Relaxed structures: Pm-3m Na3OCl(100) on P42/mnm TiO2(100)

2 cells of Na3OCl(100) on 3 of TiO2(100), with [010] along [010]; the film is strained by +3.5% and +0.1% in the plane and −0.5% along its normal. The learned potential PET-MAD placed the film on the substrate, for up to three pairs of terminations. DFT then relaxed up to 6 Å on each side of the interface, with the rest of the substrate held and the rest of the film rigid, and the same atoms of each slab alone.

The interface (10 Cl, 30 Na, 58 O and 24 Ti atoms), relaxed in r2SCAN+rVV10:
122
Lattice="0 4.5875 0 -8.8722 0 0 0 0 53.76" pbc="T T F"
O -5.917 1.715 7.127
O -2.959 1.715 7.127
O -0.002 1.715 7.127
Ti -7.397 2.211 8.102
Ti -4.44 2.211 8.102
Ti -1.482 2.211 8.102
O -8.87 3.413 8.884
O -5.912 3.413 8.884
O -2.955 3.413 8.884
O -7.392 1.005 9.471
O -4.435 1.005 9.471
O -1.478 1.005 9.471
Ti -5.925 4.555 10.344
Ti -2.967 4.555 10.344
Ti -0.01 4.555 10.344
O -7.394 3.74 11.239
O -4.437 3.74 11.239
O -1.479 3.74 11.239
O -5.914 1.45 11.753
O -2.957 1.45 11.753
O 0.001 1.45 11.753
Ti -7.394 2.294 12.658
Ti -4.436 2.294 12.658
Ti -1.479 2.294 12.658
O -5.915 3.192 13.556
O -2.957 3.192 13.556
O 0 3.192 13.556
O -7.394 0.898 14.053
O -4.436 0.898 14.053
O -1.479 0.898 14.053
Ti -5.915 0 14.951
Ti -2.957 0 14.951
Ti 0 0 14.951
O -7.394 3.689 15.849
O -4.436 3.689 15.849
O -1.479 3.689 15.849
O -5.915 1.396 16.347
O -2.957 1.396 16.347
O 0 1.396 16.347
Ti -7.394 2.294 17.245
Ti -4.436 2.294 17.245
Ti -1.479 2.294 17.245
O -5.915 3.192 18.143
O -2.957 3.192 18.143
O 0 3.192 18.143
O -7.394 0.898 18.641
O -4.436 0.898 18.641
O -1.479 0.898 18.641
Ti -5.915 0 19.539
Ti -2.957 0 19.539
Ti 0 0 19.539
O -7.391 3.687 20.406
O -4.435 3.696 20.416
O -1.483 3.678 20.405
O -8.864 1.359 20.981
O -5.908 1.381 21.013
O -2.974 1.375 20.988
Ti -1.481 2.2 21.732
Ti -7.301 2.358 21.88
Ti -4.504 2.36 21.932
O -0.005 3.315 22.6
O -5.918 3.305 22.677
O -2.956 3.33 22.662
O -1.471 1.158 23.339
O -7.429 1.211 23.444
O -4.41 1.209 23.475
Ti -8.853 4.523 23.908
Ti -2.956 4.52 24.012
Ti -5.956 0.468 24.611
O -1.435 3.922 24.951
O -7.511 3.956 25.091
O -4.317 4.044 25.206
Na -0.115 2.207 25.895
O -6.015 1.387 26.09
Na -3.777 1.992 26.191
Na -6.253 3.557 26.949
O -1.839 1.705 27.115
Na -2.063 4.051 27.145
Cl -4.28 3.66 28.964
Na -5.87 1.343 29.125
Na -1.177 1.578 29.118
Cl -8.045 3.733 29.201
Na -8.108 1.423 31.334
O -5.891 1.425 31.334
Na -3.672 1.423 31.334
O -1.454 1.425 31.334
Na -5.892 3.719 31.333
Na -1.456 3.719 31.333
Na -5.891 1.425 33.539
Na -1.455 1.425 33.539
Cl -8.11 3.718 33.539
Cl -3.674 3.718 33.539
Na -8.108 1.423 35.745
O -5.891 1.425 35.745
Na -3.672 1.423 35.745
O -1.454 1.425 35.745
Na -5.892 3.719 35.745
Na -1.456 3.719 35.745
Na -5.891 1.425 37.951
Na -1.455 1.425 37.951
Cl -8.11 3.718 37.95
Cl -3.674 3.718 37.95
Na -8.108 1.423 40.156
O -5.891 1.425 40.156
Na -3.672 1.423 40.156
O -1.454 1.425 40.156
Na -5.892 3.719 40.156
Na -1.456 3.719 40.156
Cl -8.117 3.733 42.345
Cl -3.681 3.733 42.345
Na -5.894 1.418 42.356
Na -1.458 1.418 42.356
Na -8.108 1.417 44.537
Na -3.672 1.417 44.537
Na -5.886 3.719 44.545
Na -1.45 3.719 44.545
O -5.89 1.425 44.565
O -1.454 1.425 44.565
Cl -8.125 3.726 46.603
Cl -3.688 3.726 46.603
Na -5.886 1.424 46.727
Na -1.449 1.424 46.727

The strained slab of Pm-3m Na3OCl(100) alone (10 Cl, 30 Na and 10 O atoms), relaxed in r2SCAN+rVV10:
50
Lattice="0 4.5875 0 -8.8722 0 0 0 0 33.6" pbc="T T F"
Na -3.708 1.41 6.837
Na -8.144 1.422 6.864
O -5.927 1.421 6.967
O -1.493 1.42 6.966
Na -5.937 3.713 7.022
Na -1.487 3.712 7.022
Cl -8.151 3.726 9.121
Cl -3.719 3.731 9.13
Na -5.902 1.417 9.168
Na -1.49 1.402 9.167
Na -8.139 1.418 11.37
O -5.921 1.42 11.37
Na -3.703 1.418 11.37
O -1.485 1.42 11.37
Na -5.923 3.714 11.37
Na -1.487 3.714 11.37
Na -5.922 1.42 13.576
Na -1.485 1.42 13.576
Cl -8.14 3.713 13.575
Cl -3.704 3.713 13.575
Na -8.139 1.418 15.781
O -5.921 1.42 15.782
Na -3.703 1.418 15.781
O -1.485 1.42 15.782
Na -5.923 3.714 15.781
Na -1.487 3.714 15.781
Na -5.922 1.42 17.987
Na -1.485 1.42 17.987
Cl -8.14 3.713 17.987
Cl -3.704 3.713 17.987
Na -8.139 1.418 20.193
O -5.921 1.42 20.193
Na -3.703 1.418 20.193
O -1.485 1.42 20.193
Na -5.923 3.714 20.193
Na -1.487 3.714 20.193
Na -5.925 1.413 22.393
Na -1.488 1.413 22.393
Cl -8.148 3.728 22.382
Cl -3.712 3.728 22.382
Na -8.139 1.412 24.574
O -5.921 1.42 24.602
Na -3.702 1.412 24.574
O -1.485 1.42 24.602
Na -5.917 3.714 24.581
Na -1.48 3.714 24.581
Cl -8.155 3.721 26.639
Cl -3.719 3.721 26.639
Na -5.916 1.419 26.764
Na -1.48 1.419 26.764

The interface (10 Cl, 30 Na, 58 O and 24 Ti atoms), relaxed in r2SCAN+rVV10:
122
Lattice="0 4.5875 0 -8.8722 0 0 0 0 53.76" pbc="T T F"
O -5.917 1.715 6.871
O -2.959 1.715 6.871
O -0.002 1.715 6.871
Ti -7.397 2.211 7.846
Ti -4.44 2.211 7.846
Ti -1.482 2.211 7.846
O -8.87 3.413 8.628
O -5.912 3.413 8.628
O -2.955 3.413 8.628
O -7.392 1.005 9.214
O -4.435 1.005 9.214
O -1.478 1.005 9.214
Ti -5.925 4.555 10.088
Ti -2.967 4.555 10.088
Ti -0.01 4.555 10.088
O -7.394 3.74 10.983
O -4.437 3.74 10.983
O -1.479 3.74 10.983
O -5.914 1.45 11.496
O -2.957 1.45 11.496
O 0.001 1.45 11.496
Ti -7.394 2.294 12.401
Ti -4.436 2.294 12.401
Ti -1.479 2.294 12.401
O -5.915 3.192 13.299
O -2.957 3.192 13.299
O 0 3.192 13.299
O -7.394 0.898 13.797
O -4.436 0.898 13.797
O -1.479 0.898 13.797
Ti -5.915 0 14.695
Ti -2.957 0 14.695
Ti 0 0 14.695
O -7.394 3.689 15.593
O -4.436 3.689 15.593
O -1.479 3.689 15.593
O -5.915 1.396 16.091
O -2.957 1.396 16.091
O 0 1.396 16.091
Ti -7.394 2.294 16.989
Ti -4.436 2.294 16.989
Ti -1.479 2.294 16.989
O -5.915 3.192 17.887
O -2.957 3.192 17.887
O 0 3.192 17.887
O -7.394 0.898 18.384
O -4.436 0.898 18.384
O -1.479 0.898 18.384
Ti -5.915 0 19.282
Ti -2.957 0 19.282
Ti 0 0 19.282
O -7.396 3.723 20.189
O -4.434 3.723 20.189
O -1.479 3.733 20.196
O -5.914 1.42 20.718
O -2.951 1.44 20.719
O -0.007 1.439 20.719
Ti -7.403 2.279 21.57
Ti -4.426 2.279 21.572
Ti -1.479 2.283 21.63
O -5.915 3.309 22.43
O -8.867 3.32 22.49
O -2.962 3.32 22.492
O -7.406 1.12 23.064
O -4.424 1.12 23.065
O -1.479 1.113 23.083
Ti -5.915 4.541 23.755
Ti -8.847 4.526 23.865
Ti -2.983 4.526 23.869
O -7.345 3.971 24.8
O -4.486 3.971 24.802
O -1.478 4.002 24.837
Na -5.912 3.472 26.805
Na -1.458 3.364 26.973
Cl -8.182 1.462 27.177
Cl -3.617 1.465 27.166
Na -5.902 1.357 29.048
Na -8.119 3.699 29.044
Na -3.684 3.699 29.023
O -5.901 3.658 29.076
Na -1.468 1.335 29.16
O -1.466 3.642 29.172
Na -5.896 3.639 31.314
Cl -8.107 1.343 31.428
Cl -3.69 1.343 31.432
Na -1.471 3.621 31.355
Na -5.901 1.341 33.551
Na -1.465 1.341 33.551
Na -8.117 3.633 33.551
O -5.899 3.635 33.551
Na -3.681 3.633 33.551
O -1.463 3.635 33.551
Cl -8.118 1.341 35.756
Cl -3.682 1.341 35.756
Na -5.899 3.635 35.757
Na -1.463 3.635 35.757
Na -5.901 1.341 37.962
Na -1.465 1.341 37.962
Na -8.117 3.633 37.962
O -5.899 3.635 37.962
Na -3.681 3.633 37.962
O -1.463 3.635 37.962
Cl -8.118 1.341 40.167
Cl -3.682 1.341 40.167
Na -5.899 3.635 40.168
Na -1.463 3.635 40.168
Na -5.901 1.341 42.373
Na -1.465 1.341 42.373
Na -8.117 3.633 42.373
O -5.899 3.635 42.374
Na -3.681 3.633 42.373
O -1.463 3.635 42.374
Cl -8.119 1.358 44.635
Cl -3.683 1.358 44.635
Na -5.892 3.63 44.581
Na -1.456 3.63 44.581
Na -5.893 1.349 46.742
Na -1.457 1.349 46.742
O -5.898 3.639 46.786
O -1.462 3.639 46.786
Na -8.111 3.639 46.899
Na -3.675 3.639 46.899

The strained slab of Pm-3m Na3OCl(100) alone (10 Cl, 30 Na and 10 O atoms), relaxed in r2SCAN+rVV10:
50
Lattice="0 4.5875 0 -8.8722 0 0 0 0 33.6" pbc="T T F"
Na -5.902 3.539 6.811
Na -1.431 3.518 6.812
Cl -8.115 1.458 6.92
Cl -3.683 1.466 6.927
Na -5.89 1.358 9.003
Na -1.458 1.352 9.007
Na -8.11 3.655 9.033
O -5.894 3.662 8.991
Na -3.674 3.658 8.995
O -1.456 3.657 8.991
Cl -8.11 1.372 11.218
Cl -3.686 1.37 11.221
Na -5.876 3.647 11.204
Na -1.46 3.639 11.204
Na -5.894 1.359 13.41
Na -1.458 1.359 13.41
Na -8.11 3.651 13.411
O -5.892 3.653 13.411
Na -3.674 3.651 13.411
O -1.456 3.653 13.411
Cl -8.111 1.358 15.616
Cl -3.675 1.358 15.616
Na -5.892 3.653 15.616
Na -1.456 3.653 15.616
Na -5.894 1.359 17.822
Na -1.458 1.359 17.822
Na -8.11 3.651 17.822
O -5.892 3.653 17.822
Na -3.674 3.651 17.822
O -1.456 3.653 17.822
Cl -8.111 1.358 20.027
Cl -3.675 1.358 20.027
Na -5.892 3.653 20.027
Na -1.456 3.653 20.027
Na -5.894 1.359 22.233
Na -1.458 1.359 22.233
Na -8.11 3.651 22.233
O -5.892 3.653 22.233
Na -3.674 3.651 22.233
O -1.456 3.653 22.233
Na -5.885 3.648 24.44
Na -1.449 3.648 24.44
Cl -8.112 1.376 24.494
Cl -3.676 1.376 24.494
Na -5.886 1.366 26.601
Na -1.45 1.366 26.601
O -5.891 3.657 26.646
O -1.455 3.657 26.646
Na -8.104 3.657 26.758
Na -3.668 3.657 26.758
